Relaxed structures from a DFT study of Si on Nb's site at the 1/2⟨111⟩ edge dislocation in Nb (Im-3m)

They can include metastable forms and reference structures, such as a clean host or a free molecule. Learned potentials proposed many of the starting structures, and made any amorphous part.

The defect in the perfect supercell (Nb215Si), relaxed in PBEsol with the first 40 atoms held:
216
Lattice="22.6749 0 0 11.3375 20.8283 4.0084 0 0 8.0168" pbc="T T T"
Nb 14.172 0 0
Nb 15.117 0 2.672
Nb 15.117 9.257 2.672
Nb 9.448 13.886 2.672
Nb 12.282 13.886 2.672
Nb 15.117 13.886 2.672
Nb 17.951 13.886 2.672
Nb 14.172 2.314 4.008
Nb 14.172 6.943 4.008
Nb 14.172 11.571 4.008
Nb 22.675 16.2 4.008
Nb 25.509 16.2 4.008
Nb 28.344 16.2 4.008
Nb 13.227 0 5.345
Nb 13.227 9.257 5.345
Nb 10.393 13.886 5.345
Nb 13.227 13.886 5.345
Nb 16.061 13.886 5.345
Nb 18.896 13.886 5.345
Nb 24.565 18.514 5.345
Nb 27.399 18.514 5.345
Nb 12.282 11.571 6.681
Nb 15.117 11.571 6.681
Nb 20.785 16.2 6.681
Nb 23.62 16.2 6.681
Nb 26.454 16.2 6.681
Nb 29.288 16.2 6.681
Nb 14.172 9.257 8.017
Nb 11.338 13.886 8.017
Nb 14.172 13.886 8.017
Nb 17.006 13.886 8.017
Nb 25.509 18.514 8.017
Nb 13.227 11.571 9.353
Nb 16.061 11.571 9.353
Nb 21.73 16.2 9.353
Nb 24.565 16.2 9.353
Nb 27.399 16.2 9.353
Nb 30.233 16.2 9.353
Nb 23.62 18.514 10.689
Nb 26.454 18.514 10.689
Nb 8.495 0.009 0.001
Nb 11.335 0.003 0.002
Nb 1.894 2.33 1.322
Nb 7.533 2.33 1.343
Nb 10.386 2.314 1.345
Nb 13.227 2.315 1.338
Nb 16.065 2.315 1.332
Nb 18.9 2.319 1.328
Nb 21.74 2.321 1.323
Nb 4.69 2.355 1.325
Nb 7.532 6.924 1.342
Nb 10.385 6.943 1.346
Nb 13.226 6.942 1.339
Nb 20.813 4.628 2.645
Nb 23.648 4.628 2.602
Nb 3.773 0.024 2.66
Nb 6.61 0.008 2.673
Nb 9.441 0.007 2.673
Nb 12.277 0.003 2.674
Nb 17.959 0.004 2.669
Nb 20.793 0.006 2.672
Nb 3.76 4.628 2.677
Nb 6.599 4.628 2.686
Nb 9.442 4.628 2.685
Nb 12.28 4.629 2.678
Nb 15.119 4.628 2.67
Nb 17.958 4.63 2.669
Nb 6.609 9.248 2.67
Nb 26.445 9.234 2.663
Nb 9.44 9.251 2.675
Nb 12.276 9.254 2.674
Nb 17.957 9.255 2.67
Nb 20.792 9.252 2.672
Nb 23.615 9.268 2.686
Nb 20.786 13.885 2.673
Nb 23.619 13.882 2.674
Nb 2.835 2.324 4.01
Nb 5.639 2.334 4.019
Nb 8.489 2.322 4.016
Nb 11.335 2.316 4.013
Nb 17.01 2.316 4.003
Nb 19.856 2.323 3.999
Nb 22.705 2.333 3.996
Nb 5.637 6.924 4.019
Nb 8.487 6.934 4.017
Nb 11.334 6.941 4.013
Nb 17.008 6.942 4.004
Nb 19.855 6.936 4
Nb 22.704 6.924 3.998
Nb 25.508 6.934 4.006
Nb 8.5 11.568 4.006
Nb 11.337 11.569 4.009
Nb 17.007 11.571 4.008
Nb 19.843 11.569 4.01
Nb 22.676 11.567 4.013
Nb 25.507 11.568 4.008
Nb 28.338 11.565 4.003
Nb 11.338 16.202 4.011
Nb 14.171 16.203 4.008
Nb 17.006 16.203 4.006
Nb 19.839 16.205 4.01
Nb 31.18 16.203 4.009
Nb 7.552 0.006 5.344
Nb 10.387 0.003 5.346
Nb 16.067 0.003 5.343
Nb 18.904 0.007 5.341
Nb 21.735 0.009 5.346
Nb 10.386 4.627 5.347
Nb 13.225 4.629 5.346
Nb 16.063 4.628 5.339
Nb 18.901 4.629 5.332
Nb 21.743 4.629 5.33
Nb 24.583 4.63 5.339
Nb 21.733 9.25 5.344
Nb 7.55 9.251 5.345
Nb 10.385 9.253 5.348
Nb 16.067 9.255 5.343
Nb 18.903 9.252 5.343
Nb 27.403 9.27 5.33
Nb 7.558 13.885 5.343
Nb 21.73 13.884 5.348
Nb 24.564 13.885 5.346
Nb 27.398 13.882 5.341
Nb 10.394 18.518 5.346
Nb 13.227 18.519 5.346
Nb 16.059 18.524 5.34
Nb 18.891 18.522 5.341
Nb 21.726 18.518 5.344
Nb 30.234 18.515 5.345
Nb 1.898 0.023 5.353
Nb 4.694 4.629 5.413
Nb 7.53 4.629 5.371
Nb 24.571 9.233 5.356
Nb 3.774 2.335 6.694
Nb 6.603 2.32 6.691
Nb 9.444 2.318 6.687
Nb 12.281 2.314 6.684
Nb 15.118 2.314 6.678
Nb 17.958 2.314 6.671
Nb 20.811 2.333 6.675
Nb 23.654 2.357 6.69
Nb 3.773 6.927 6.693
Nb 6.603 6.936 6.693
Nb 9.444 6.938 6.689
Nb 12.279 6.942 6.684
Nb 15.117 6.942 6.678
Nb 17.957 6.943 6.672
Nb 20.81 6.928 6.673
Nb 23.653 6.902 6.691
Nb 6.613 11.567 6.679
Nb 9.447 11.57 6.68
Nb 17.955 11.568 6.681
Nb 20.79 11.564 6.684
Nb 23.622 11.562 6.684
Nb 26.454 11.566 6.678
Nb 9.449 16.201 6.682
Nb 12.284 16.204 6.684
Nb 15.117 16.201 6.679
Nb 17.952 16.202 6.677
Nb 12.278 20.815 6.694
Nb 0.015 0.024 8.02
Nb 2.834 0.014 8.014
Nb 5.653 0.026 8.014
Nb 17.011 0.002 8.014
Nb 19.851 0.01 8.015
Si 2.834 4.63 8.017
Nb 5.648 4.624 8.033
Nb 8.521 4.628 8.031
Nb 11.336 4.628 8.021
Nb 14.172 4.628 8.017
Nb 17.008 4.629 8.012
Nb 19.822 4.629 8.002
Nb 22.694 4.633 7.999
Nb 5.654 9.232 8.013
Nb 8.492 9.247 8.018
Nb 19.848 9.249 8.015
Nb 22.691 9.232 8.02
Nb 25.509 9.243 8.019
Nb 11.333 9.255 8.019
Nb 17.009 9.255 8.015
Nb 8.502 13.883 8.017
Nb 19.842 13.881 8.016
Nb 22.675 13.883 8.019
Nb 25.51 13.883 8.017
Nb 28.343 13.884 8.014
Nb 11.343 18.52 8.021
Nb 14.175 18.518 8.017
Nb 17.006 18.519 8.012
Nb 19.838 18.517 8.016
Nb 22.674 18.515 8.018
Nb 28.344 18.516 8.016
Nb 31.181 18.518 8.018
Nb 4.689 6.899 9.342
Nb 16.064 6.944 9.35
Nb 18.9 6.94 9.346
Nb 21.74 6.938 9.342
Nb 24.569 6.922 9.339
Nb 27.396 11.562 9.349
Nb 16.066 20.818 9.338
Nb 7.555 11.565 9.35
Nb 10.389 11.567 9.353
Nb 18.897 11.57 9.353
Nb 21.731 11.565 9.352
Nb 24.563 11.567 9.355
Nb 10.394 16.204 9.355
Nb 13.228 16.201 9.355
Nb 16.062 16.204 9.351
Nb 18.895 16.201 9.353
Nb 26.453 13.885 10.687
Nb 29.287 13.882 10.687
Nb 12.285 18.524 10.692
Nb 15.118 18.519 10.687
Nb 17.95 18.521 10.689
Nb 20.784 18.516 10.689
Nb 29.292 18.518 10.689
Nb 32.126 18.521 10.692
